Relaxed surfaces of LiCsB2C14 (Pmm2)

Miller indices refer to the conventional cell with roughly a = 5.0 Å, b = 9.9 Å, c = 4.4 Å. A slab's termination, or an adsorbate's site, needn't be the most stable one. Unless it was free, the lattice is the bulk crystal's, which may come from another functional.

A (232) slab (16 B, 112 C, 8 Cs and 8 Li atoms), relaxed in r2SCAN with the first 51 atoms held:
144
Lattice="6.6699 0 0 1.9194 22.099 0 0 0 28.2311" pbc="T T F"
Cs 3.924 11.826 12.043
C 4.235 8.404 12.148
C 5.132 19.478 12.099
C 2.296 3.974 12.393
C 3.224 15.036 12.368
C 3.727 3.859 12.604
C 7.031 8.165 12.617
C 8.022 19.202 12.641
C 4.635 14.893 12.663
Li 0.902 5.849 12.944
C 1.772 8.014 12.907
C 2.784 19.102 12.86
B 6.564 3.604 13.119
C 7.54 14.662 13.102
C 2.269 14.553 13.323
C 1.372 3.479 13.372
C 4.677 7.801 13.355
B 5.62 18.842 13.372
Cs 4.867 0.037 13.519
C 6.075 7.689 13.575
C 7.098 18.714 13.624
C 4.168 3.247 13.844
C 5.159 14.284 13.868
C 5.579 3.104 14.139
C 2.296 7.413 14.117
C 6.59 14.169 14.079
C 3.224 18.475 14.093
C 3.727 7.313 14.335
Li 3.765 16.159 14.42
C 4.635 18.324 14.383
C 1.814 2.873 14.577
B 2.757 13.914 14.594
C 3.212 2.764 14.799
B 6.564 7.053 14.848
C 4.235 13.789 14.848
C 7.54 18.111 14.831
Cs 1.061 10.346 14.994
C 1.372 6.924 15.099
C 2.269 17.998 15.05
C 6.102 2.495 15.344
C 7.031 13.556 15.32
C 0.864 2.379 15.555
C 4.168 6.686 15.568
C 1.772 13.414 15.614
C 5.159 17.723 15.593
C 6.59 17.623 15.811
Li 4.709 4.37 15.895
C 5.579 6.535 15.859
B 3.701 2.124 16.07
C 4.677 13.182 16.053
C 6.075 13.074 16.274
Li 4.936 18.056 8.446
C 1.506 10.594 8.466
Cs 6.703 13.715 8.471
C 2.409 21.471 8.505
Li 4.006 6.988 8.59
C 3.662 21.416 8.627
C 2.744 10.42 8.65
Cs 3.416 2.171 8.897
C 2.211 6.034 8.888
C 3.32 16.927 8.941
C 6.545 21.19 9.03
C 0.991 5.848 9.081
B 5.648 10.05 9.145
B 1.941 16.935 9.051
C 7.895 21.111 9.116
C 7.091 10.124 9.197
C 5.187 5.634 9.509
C 6.073 16.695 9.505
C 3.234 9.66 9.745
C 6.543 5.409 9.781
C 7.449 16.496 9.798
C 4.248 20.752 9.77
C 4.623 9.474 9.983
C 5.647 20.633 9.965
C 3.719 16.231 10.127
B 2.747 5.254 10.211
C 4.253 5.09 10.441
C 0.848 9.372 10.432
C 5.148 16.095 10.386
B 1.806 20.362 10.427
C 2.237 9.193 10.636
C 3.288 20.244 10.692
C 7.028 4.717 10.961
C 8.03 15.775 10.953
C 2.785 15.667 11.135
C 1.775 4.615 11.202
C 5.169 8.873 11.186
C 6.095 19.959 11.17
C 6.584 8.815 11.392
C 7.498 19.816 11.425
Li 6.59 17.649 11.507
C 4.664 4.39 11.63
B 5.614 15.389 11.635
C 6.056 4.24 11.868
B 2.751 8.502 11.886
C 7.095 15.26 11.898
C 3.731 19.604 11.881
C 5.187 2.016 16.325
C 1.821 6.288 16.29
B 2.756 17.351 16.312
C 3.218 6.177 16.518
C 4.233 17.222 16.551
C 1.3 1.764 16.809
C 2.3 12.748 16.783
C 6.122 5.92 17.031
C 3.72 12.594 16.974
C 2.69 1.632 17.054
C 7.045 17.014 17.061
C 0.87 5.768 17.247
C 1.777 16.84 17.333
C 5.64 1.43 17.541
B 6.588 12.352 17.49
Li 7.646 14.664 17.464
C 1.398 12.166 17.722
C 0.36 1.317 17.801
B 3.691 5.48 17.78
C 4.654 16.628 17.769
C 5.173 5.393 18.003
C 6.051 16.558 18.027
C 4.139 11.773 18.098
C 3.224 1.074 18.271
C 1.386 5.037 18.419
C 5.525 11.664 18.354
C 4.637 0.979 18.472
C 2.325 16.199 18.558
C 2.713 4.795 18.69
C 3.746 16.116 18.72
C 1.9 11.3 18.779
C 5.887 4.796 18.991
C 3.259 11.053 18.967
Cs 3.183 19.403 19.126
B 0.862 0.693 19.188
C 2.324 0.66 19.22
B 6.748 16.014 19.201
C 7.03 4.429 19.347
C 6.285 10.962 19.26
Li 2 3.058 19.525
C 7.481 10.701 19.543
C 1.381 15.696 19.534
C 5.212 0.432 19.619
Cs 2.734 8.071 19.763
C 6.364 0.228 20.039
Cs 3.531 13.784 20.733

A (111) slab (8 B, 56 C, 4 Cs and 4 Li atoms), relaxed in r2SCAN with the first 27 atoms held:
72
Lattice="6.6699 0 0 2.8631 10.4148 0 0 0 28.7618" pbc="T T F"
C 0.361 0.138 12.086
C 1.772 0.03 12.395
C 5.159 6.372 12.458
C 6.59 6.288 12.683
Li 3.765 8.307 12.738
C 7.54 10.297 12.869
C 8.938 10.217 13.102
B 2.757 6.108 13.229
C 4.235 6.021 13.498
C 5.159 10.021 13.678
C 6.59 9.953 13.908
C 7.031 5.857 13.998
Cs 1.061 2.634 14.13
C 1.772 5.758 14.31
B 2.757 9.768 14.452
C 4.235 9.676 14.719
C 4.677 5.591 14.777
C 6.075 5.515 15.011
C 7.031 9.506 15.217
C 8.442 9.398 15.526
C 2.296 5.326 15.589
C 3.727 5.241 15.814
Li 7.572 7.26 15.869
C 4.677 9.25 16
C 6.075 9.17 16.233
B 6.564 5.062 16.36
C 1.372 4.975 16.629
Li 6.886 8.843 8.248
B 5.651 1.504 8.454
C 7.004 1.714 8.532
C 5.079 8.011 8.728
C 3.859 7.887 8.963
Cs 1.9 4.441 9.081
C 4.586 1.006 9.305
C 3.25 0.976 9.376
C 8.055 7.692 9.402
C 0.74 1.119 9.747
C 2.742 7.54 9.714
C 2.131 1.004 9.984
B 5.613 7.346 10.122
C 7.117 7.232 10.377
C 5.174 0.617 10.605
C 6.562 0.62 10.803
C 3.226 6.964 10.957
C 4.642 6.862 11.197
B 2.778 0.419 11.346
C 4.234 0.306 11.604
C 7.525 6.693 11.65
C 2.25 6.581 11.906
C 8.973 8.952 16.799
C 3.724 8.876 17.025
C 4.16 4.797 17.143
Cs 4.821 1.543 17.351
C 5.554 4.72 17.421
B 6.589 8.71 17.57
C 8.071 8.58 17.838
C 1.827 4.506 17.895
C 3.22 4.397 18.166
C 4.147 8.36 18.319
C 5.54 8.305 18.583
C 6.071 4.247 18.68
C 7.491 4.131 18.857
C 8.586 8.053 19.108
C 3.277 7.887 19.351
B 3.75 3.802 19.552
C 5.222 3.788 19.681
Li 4.504 6.173 19.726
C 6.236 7.836 19.725
C 7.465 7.762 19.938
C 1.379 3.587 20.02
C 2.549 3.361 20.396
Cs 1.49 0.077 20.953

A (111) slab (8 B, 56 C, 4 Cs and 4 Li atoms), relaxed in r2SCAN with the first 27 atoms held:
72
Lattice="6.6699 0 0 2.8631 10.4148 0 0 0 28.7618" pbc="T T F"
C 0.361 0.138 12.086
C 1.772 0.03 12.395
C 5.159 6.372 12.458
C 6.59 6.288 12.683
Li 3.765 8.307 12.738
C 7.54 10.297 12.869
C 8.938 10.217 13.102
B 2.757 6.108 13.229
C 4.235 6.021 13.498
C 5.159 10.021 13.678
C 6.59 9.953 13.908
C 7.031 5.857 13.998
Cs 1.061 2.634 14.13
C 1.772 5.758 14.31
B 2.757 9.768 14.452
C 4.235 9.676 14.719
C 4.677 5.591 14.777
C 6.075 5.515 15.011
C 7.031 9.506 15.217
C 8.442 9.398 15.526
C 2.296 5.326 15.589
C 3.727 5.241 15.814
Li 7.572 7.26 15.869
C 4.677 9.25 16
C 6.075 9.17 16.233
B 6.564 5.062 16.36
C 1.372 4.975 16.629
Li 6.885 8.843 8.25
B 5.651 1.499 8.452
C 7.002 1.716 8.533
C 5.079 8.005 8.727
C 3.858 7.884 8.963
Cs 1.909 4.433 9.07
C 4.585 1 9.302
C 3.249 0.962 9.367
C 8.054 7.687 9.4
C 0.741 1.119 9.748
C 2.741 7.537 9.713
C 2.131 1.001 9.982
B 5.613 7.341 10.12
C 7.117 7.228 10.375
C 5.174 0.616 10.605
C 6.563 0.622 10.803
C 3.226 6.962 10.956
C 4.641 6.859 11.196
B 2.777 0.418 11.345
C 4.234 0.306 11.603
C 7.525 6.691 11.649
C 2.25 6.579 11.906
C 8.974 8.952 16.799
C 3.724 8.877 17.025
C 4.161 4.796 17.143
Cs 4.818 1.532 17.368
C 5.555 4.715 17.418
B 6.59 8.709 17.57
C 8.071 8.58 17.839
C 1.827 4.501 17.894
C 3.22 4.397 18.166
C 4.149 8.365 18.323
C 5.541 8.309 18.584
C 6.074 4.246 18.679
C 7.492 4.123 18.855
C 8.588 8.06 19.112
C 3.278 7.901 19.358
B 3.747 3.819 19.562
C 5.217 3.828 19.687
Li 4.51 6.204 19.741
C 6.235 7.839 19.73
C 7.465 7.773 19.94
C 1.385 3.59 20.02
C 2.552 3.383 20.413
Cs 1.551 0.027 20.972
